Relaxed structures: R-3m RbYS2(10-14) on Pnma MoO3(100)

2 cells of RbYS2(10-14) on 5 of MoO3(100), with [1-210] along [02-1]; the film is strained by +3.7% and −4.2% in the plane and +0.5% along its normal. The learned potential PET-MAD placed the film on the substrate, for up to three pairs of terminations. DFT then relaxed up to 6 Å on each side of the interface, with the rest of the substrate held and the rest of the film rigid, and the same atoms of each slab alone.

The interface (30 Mo, 90 O, 14 Rb, 28 S and 14 Y atoms), relaxed in r2SCAN+rVV10:
176
Lattice="-7.3737 3.9015 0 -3.6869 -7.8029 0 0 0 53.76" pbc="T T F"
O -10.141 -3.789 6.503
O -6.455 -3.789 6.503
O -2.768 -3.789 6.503
O -6.455 0.112 6.503
O -2.768 0.112 6.503
Mo -10.141 -3.619 8.16
Mo -6.454 -3.619 8.16
Mo -2.768 -3.619 8.16
Mo -6.454 0.282 8.16
Mo -2.768 0.282 8.16
O -6.456 -5.787 8.376
O -2.769 -5.787 8.376
O -6.456 -1.886 8.376
O -2.769 -1.886 8.376
O -6.456 2.015 8.376
O -8.299 -3.917 8.7
O -4.612 -3.917 8.7
O -8.299 -0.015 8.7
O -4.612 -0.015 8.7
O -0.925 -0.015 8.7
O -10.143 -3.9 10.537
O -6.456 -3.9 10.537
O -2.77 -3.9 10.537
O -6.456 0.001 10.537
O -2.77 0.001 10.537
O -4.614 -5.923 10.837
O -8.301 -2.022 10.837
O -4.614 -2.022 10.837
O -8.3 1.88 10.837
O -4.614 1.88 10.837
Mo -8.297 -4.194 11.065
Mo -4.61 -4.194 11.065
Mo -8.297 -0.292 11.065
Mo -4.61 -0.292 11.065
Mo -0.923 -0.292 11.065
O -8.296 -4.035 12.73
O -4.609 -4.035 12.73
O -8.296 -0.134 12.73
O -4.609 -0.134 12.73
O -0.922 -0.134 12.73
O -6.452 -5.986 13.325
O -10.139 -2.085 13.325
O -6.452 -2.085 13.325
O -2.765 -2.085 13.325
O -6.452 1.817 13.325
Mo -6.452 -6.152 14.991
Mo -10.139 -2.25 14.991
Mo -6.452 -2.25 14.991
Mo -2.765 -2.25 14.991
Mo -6.452 1.651 14.991
O -10.139 -3.984 15.213
O -6.452 -3.984 15.213
O -2.765 -3.984 15.213
O -6.452 -0.082 15.213
O -2.765 -0.082 15.213
O -4.609 -5.853 15.521
O -8.296 -1.951 15.521
O -4.609 -1.951 15.521
O -0.922 -1.951 15.521
O -4.609 1.95 15.521
O -6.452 -5.852 17.342
O -2.765 -5.852 17.342
O -6.452 -1.95 17.342
O -2.765 -1.95 17.342
O -6.452 1.951 17.342
O -8.296 -3.819 17.65
O -4.609 -3.819 17.65
O -8.296 0.082 17.65
O -4.609 0.082 17.65
O -0.922 0.082 17.65
Mo -4.609 -5.553 17.872
Mo -8.296 -1.651 17.872
Mo -4.609 -1.651 17.872
Mo -0.922 -1.651 17.872
Mo -4.609 2.25 17.872
O -4.609 -5.718 19.538
O -8.296 -1.817 19.538
O -4.609 -1.817 19.538
O -0.922 -1.817 19.538
O -4.609 2.085 19.538
O -10.139 -3.767 20.133
O -6.452 -3.767 20.133
O -2.765 -3.767 20.133
O -6.452 0.134 20.133
O -2.765 0.134 20.133
Mo -10.14 -3.601 21.793
Mo -6.459 -3.599 21.794
Mo -2.749 -3.611 21.797
Mo -6.449 0.291 21.797
Mo -2.778 0.292 21.794
O -6.461 -5.778 22.014
O -2.76 -5.766 22.019
O -6.459 -1.865 22.021
O -2.751 -1.876 22.023
O -6.454 2.025 22.022
O -8.302 -3.887 22.318
O -4.602 -3.881 22.33
O -4.614 0.004 22.345
O -0.925 0.019 22.343
O -8.285 0.007 22.384
O -10.102 -3.916 24.108
O -6.498 -3.922 24.07
O -2.751 -3.9 24.194
O -6.435 -0.011 24.221
O -2.775 -0.026 24.172
O -4.605 -5.91 24.41
O -4.623 -2.023 24.415
O -4.598 1.839 24.544
O -8.277 1.918 24.49
Mo -4.624 -4.154 24.611
O -8.297 -1.969 24.638
Mo -0.905 -0.226 24.64
Mo -8.292 -4.197 24.676
Mo -4.596 -0.293 24.733
Mo -8.286 -0.215 24.743
O -4.882 -3.999 26.264
O -0.785 0.012 26.303
O -8.296 -4.049 26.354
O -4.511 -0.318 26.438
O -8.282 0.08 26.426
Rb -6.373 -5.248 28.366
Rb -10.068 -3.245 28.51
S -3.457 -3.783 28.735
S -7.113 -1.903 28.653
Y -4.549 -1.26 28.852
Y -8.202 0.584 28.864
S -1.88 -0.712 29.081
S -5.589 1.333 29.067
S -4.567 -1.308 31.565
S -8.242 0.603 31.587
Rb -3.761 -4.606 31.817
Rb -7.429 -2.683 31.776
Y -1.903 -0.692 31.797
Y -5.593 1.277 31.793
S -6.625 -5.907 32.032
S -10.32 -3.942 32.037
S -1.96 -0.781 34.549
S -5.647 1.17 34.549
Y -6.686 -5.978 34.795
Y -10.373 -4.027 34.795
Rb -4.841 -2.078 34.796
Rb -8.528 -0.127 34.796
S -4.036 -5.324 35.041
S -7.723 -3.373 35.041
S -6.734 -6.008 37.551
S -10.421 -4.057 37.551
Y -4.086 -5.353 37.797
Y -7.773 -3.402 37.797
Rb -2.242 -1.453 37.798
Rb -5.929 0.498 37.798
S -5.123 -2.748 38.043
S -8.81 -0.797 38.043
S -4.135 -5.382 40.553
S -7.822 -3.432 40.553
Y -5.173 -2.777 40.799
Y -8.86 -0.826 40.799
Rb -3.329 1.123 40.8
Rb -7.016 3.074 40.8
S -2.524 -2.122 41.045
S -6.21 -0.172 41.045
S -5.216 -2.844 43.571
S -8.903 -0.894 43.571
Rb -4.396 -6.054 43.83
Rb -8.082 -4.104 43.83
Y -2.576 -2.228 43.809
Y -6.262 -0.277 43.809
S -3.589 0.415 43.944
S -7.275 2.366 43.944
S -2.56 -2.175 46.557
S -6.247 -0.224 46.557
Y -3.573 0.478 46.571
Y -7.26 2.429 46.571
S -4.663 -6.819 47.03
S -8.35 -4.868 47.03
Rb -5.446 -3.481 47.093
Rb -9.133 -1.531 47.093

The strained slab of R-3m RbYS2(10-14) alone (14 Rb, 28 S and 14 Y atoms), relaxed in r2SCAN+rVV10:
56
Lattice="-7.3737 3.9015 0 -3.6869 -7.8029 0 0 0 32" pbc="T T F"
Rb -6.404 -5.27 6.704
Rb -10.091 -3.316 6.715
S -3.5 -3.88 6.78
S -7.187 -1.929 6.78
Y -4.585 -1.418 7.234
S -1.914 -0.723 7.247
Y -8.272 0.532 7.234
S -5.6 1.228 7.247
S -4.573 -1.363 9.856
S -8.26 0.588 9.856
Rb -3.77 -4.647 9.988
Rb -7.456 -2.698 9.988
Y -1.901 -0.675 9.999
Y -5.588 1.275 9.999
S -6.635 -5.913 10.229
S -10.322 -3.962 10.229
S -1.955 -0.779 12.758
S -5.642 1.171 12.758
Y -6.681 -5.977 13.003
Y -10.368 -4.026 13.003
Rb -4.836 -2.077 13.004
Rb -8.523 -0.126 13.004
S -4.031 -5.322 13.249
S -7.718 -3.372 13.249
S -6.729 -6.006 15.76
S -10.416 -4.056 15.76
Y -4.081 -5.351 16.006
Y -7.768 -3.401 16.006
Rb -2.236 -1.451 16.006
Rb -5.923 0.499 16.006
S -5.118 -2.746 16.252
S -8.805 -0.796 16.252
S -4.129 -5.381 18.762
S -7.816 -3.43 18.762
Y -5.168 -2.775 19.008
Y -8.855 -0.824 19.008
Rb -3.323 1.125 19.009
Rb -7.01 3.075 19.009
S -2.518 -2.121 19.254
S -6.205 -0.17 19.254
S -5.211 -2.843 21.779
S -8.898 -0.892 21.779
Rb -4.39 -6.053 22.038
Rb -8.077 -4.102 22.038
Y -2.57 -2.226 22.018
Y -6.257 -0.276 22.018
S -3.583 0.417 22.153
S -7.27 2.367 22.153
S -2.555 -2.174 24.766
S -6.241 -0.223 24.766
Y -3.567 0.48 24.779
Y -7.254 2.43 24.779
S -4.658 -6.817 25.238
S -8.345 -4.867 25.238
Rb -5.441 -3.48 25.301
Rb -9.128 -1.529 25.301
